Relaxed structures: InAl2Ga2Sb5

The Al and Ga atoms of InAl2Ga2Sb5 were arranged in different patterns on the sites that they share. All patterns used one cell of 20 atoms with 8 of these sites, and the atoms and the lattice relaxed.

InAl2Ga2Sb5 (Cm), Imm2 order, relaxed in HSE06 (VASP):
{"group": "Cm", "cell": {"a": 7.636, "b": 22.016, "c": 4.402, "beta": 125.19}, "sites": [["Al", "4b", 0.4995, 0.2979, 0.9996], ["Ga", "4b", 0.0009, 0.3977, 0.0008], ["In", "2a", 0, 0, 0.0002], ["Sb", "2a", 0.2748, 0, 0.7748], ["Sb", "4b", 0.2429, 0.3948, 0.7427], ["Sb", "4b", 0.2457, 0.1996, 0.7458]]}

InAl2Ga2Sb5 (Cm), Imm2 order, relaxed in PBEsol (VASP):
{"group": "Cm", "cell": {"a": 7.616, "b": 21.935, "c": 4.396, "beta": 125.25}, "sites": [["Al", "4b", 0.5, 0.2978, 0], ["Ga", "4b", 0.4987, 0.102, 0.9986], ["In", "2a", 0.0001, 0, 0], ["Sb", "2a", 0.2256, 0.5, 0.2255], ["Sb", "4b", 0.2538, 0.3008, 0.2539], ["Sb", "4b", 0.2583, 0.1051, 0.2584]]}

InAl2Ga2Sb5 (Cm), Imm2 order, relaxed in r2SCAN (VASP):
{"group": "Cm", "cell": {"a": 7.644, "b": 22.026, "c": 4.41, "beta": 125.23}, "sites": [["Al", "4b", 0.4998, 0.2979, 0.9997], ["Ga", "4b", 0.001, 0.3978, 0.0012], ["In", "2a", 0.0001, 0, 0], ["Sb", "2a", 0.2752, 0, 0.7751], ["Sb", "4b", 0.242, 0.3948, 0.7421], ["Sb", "4b", 0.2458, 0.1995, 0.7457]]}

InAl2Ga2Sb5 (P1), relaxed in PBEsol (VASP):
20
Lattice="4.3976 -0.0007 -6.2101 4.397 0.0007 6.2096 -2.1985 -10.9806 -3.106" pbc="T T T"
Ga 4.397 -8.717 -6.202
In 4.397 -0.011 -6.209
Sb 2.211 -8.672 -4.697
Sb 2.199 -4.383 -4.704
Al 2.202 -6.532 -3.105
Al 6.593 -6.533 -3.107
Ga 2.199 -2.267 -3.101
Al 6.596 -2.246 -3.102
Sb -0.001 -6.585 -1.576
Sb 4.399 -6.58 -1.576
Sb 4.386 -2.32 -1.596
Sb 0 -10.958 -1.397
Al 4.397 -8.736 0.009
Ga 0.001 -4.441 -0.005
Ga 4.396 -4.436 -0.004
In 4.397 -0.008 0.001
Sb 2.187 -8.674 1.513
Sb 2.199 -4.385 1.504
Sb 6.596 -0.019 1.71
Sb 4.409 -2.322 4.613

InAl2Ga2Sb5 (P1), relaxed in r2SCAN (VASP):
20
Lattice="4.4103 -0.0009 -6.2344 4.41 0.0008 6.2342 -2.2049 -11.0233 -3.1186" pbc="T T T"
Ga 4.408 -8.754 -6.229
Sb 2.213 -8.701 -4.717
Sb 2.205 -4.401 -4.717
Al 2.209 -6.558 -3.118
Ga 2.204 -2.27 -3.114
Al 6.615 -2.258 -3.114
Sb 0 -6.612 -1.586
Sb 4.412 -6.608 -1.585
Sb 4.401 -2.33 -1.602
Sb 0 -11.008 -1.398
Al 4.41 -8.766 0.008
Ga 0.002 -4.46 -0.006
Ga 4.409 -4.456 -0.005
In 0 -0.008 0.001
In 4.411 -0.006 0.001
Sb 2.196 -8.703 1.516
Sb 2.206 -4.405 1.515
Sb 6.616 -0.012 1.72
Al 2.203 -6.56 3.113
Sb 4.418 -2.332 4.632

InAl2Ga2Sb5 (Cm), Cm order, relaxed in HSE06 (VASP):
{"group": "Cm", "cell": {"a": 7.614, "b": 21.982, "c": 7.613, "beta": 109.55}, "sites": [["Al", "4b", 0.0002, 0.1029, 0.4993], ["Al", "4b", 0.4996, 0.2975, 0.0004], ["Ga", "4b", 0.0004, 0.3976, 0.9996], ["Ga", "4b", 0.4997, 0.2022, 0.5005], ["In", "2a", 0.0006, 0.5, 0.5004], ["In", "2a", 0.4998, 0.5, 0.9999], ["Sb", "2a", 0.3876, 0, 0.1123], ["Sb", "2a", 0.3884, 0.5, 0.6123], ["Sb", "4b", 0.3709, 0.3946, 0.1274], ["Sb", "4b", 0.3718, 0.2996, 0.627], ["Sb", "4b", 0.3726, 0.1055, 0.6286], ["Sb", "4b", 0.3731, 0.1995, 0.1283]]}

InAl2Ga2Sb5 (Cm), Cm order, relaxed in PBEsol (VASP):
{"group": "Cm", "cell": {"a": 7.609, "b": 21.96, "c": 7.609, "beta": 109.39}, "sites": [["Al", "4b", 0.0001, 0.2027, 0.9999], ["Al", "4b", 0.4996, 0.397, 0.5011], ["Ga", "4b", 0.0002, 0.2979, 0.4996], ["Ga", "4b", 0.4994, 0.1023, 0.0004], ["In", "2a", 0.0002, 0, 0.0005], ["In", "2a", 0.4996, 0, 0.4996], ["Sb", "2a", 0.1119, 0, 0.3876], ["Sb", "2a", 0.1125, 0.5, 0.8877], ["Sb", "4b", 0.1264, 0.3009, 0.8706], ["Sb", "4b", 0.1268, 0.3945, 0.3704], ["Sb", "4b", 0.1291, 0.2007, 0.3735], ["Sb", "4b", 0.1298, 0.1053, 0.8732]]}

InAl2Ga2Sb5 (Cm), Cm order, relaxed in r2SCAN (VASP):
{"group": "Cm", "cell": {"a": 7.637, "b": 22.045, "c": 7.637, "beta": 109.46}, "sites": [["Al", "4b", 0.0004, 0.103, 0.499], ["Al", "4b", 0.4996, 0.2974, 0.0004], ["Ga", "4b", 0.0001, 0.2978, 0.5006], ["Ga", "4b", 0.0002, 0.3976, 0.9995], ["In", "2a", 0.0008, 0.5, 0.5003], ["In", "2a", 0.4996, 0.5, 0.9995], ["Sb", "2a", 0.3876, 0, 0.112], ["Sb", "2a", 0.3887, 0.5, 0.612], ["Sb", "4b", 0.3702, 0.3946, 0.1272], ["Sb", "4b", 0.3716, 0.2995, 0.6269], ["Sb", "4b", 0.3729, 0.1056, 0.6291], ["Sb", "4b", 0.3732, 0.1993, 0.129]]}

InAl2Ga2Sb5 (Cc), relaxed in PBEsol (VASP):
{"group": "Cc", "cell": {"a": 7.609, "b": 21.96, "c": 7.609, "beta": 109.39}, "sites": [["Al", "4a", 0.2493, 0.4523, 0.4996], ["Al", "4a", 0.2502, 0.352, 0.9991], ["Ga", "4a", 0.2499, 0.0475, 0.5006], ["Ga", "4a", 0.2509, 0.1466, 0.9997], ["In", "4a", 0.2503, 0.2494, 0.5], ["Sb", "4a", 0.1207, 0.3548, 0.6271], ["Sb", "4a", 0.1207, 0.4497, 0.1266], ["Sb", "4a", 0.1229, 0.144, 0.6296], ["Sb", "4a", 0.1236, 0.0498, 0.1289], ["Sb", "4a", 0.1378, 0.2488, 0.1124]]}

InAl2Ga2Sb5 (Cc), relaxed in r2SCAN (VASP):
{"group": "Cc", "cell": {"a": 7.637, "b": 22.047, "c": 7.637, "beta": 109.46}, "sites": [["Al", "4a", 0.2498, 0.3523, 0.0008], ["Al", "4a", 0.251, 0.4522, 0.5001], ["Ga", "4a", 0.2493, 0.147, 0.0004], ["Ga", "4a", 0.2501, 0.0473, 0.4993], ["In", "4a", 0.2496, 0.2495, 0.5], ["Sb", "4a", 0.3618, 0.2493, 0.8878], ["Sb", "4a", 0.3767, 0.0501, 0.8715], ["Sb", "4a", 0.3774, 0.144, 0.3708], ["Sb", "4a", 0.3787, 0.4498, 0.873], ["Sb", "4a", 0.3791, 0.355, 0.3725]]}
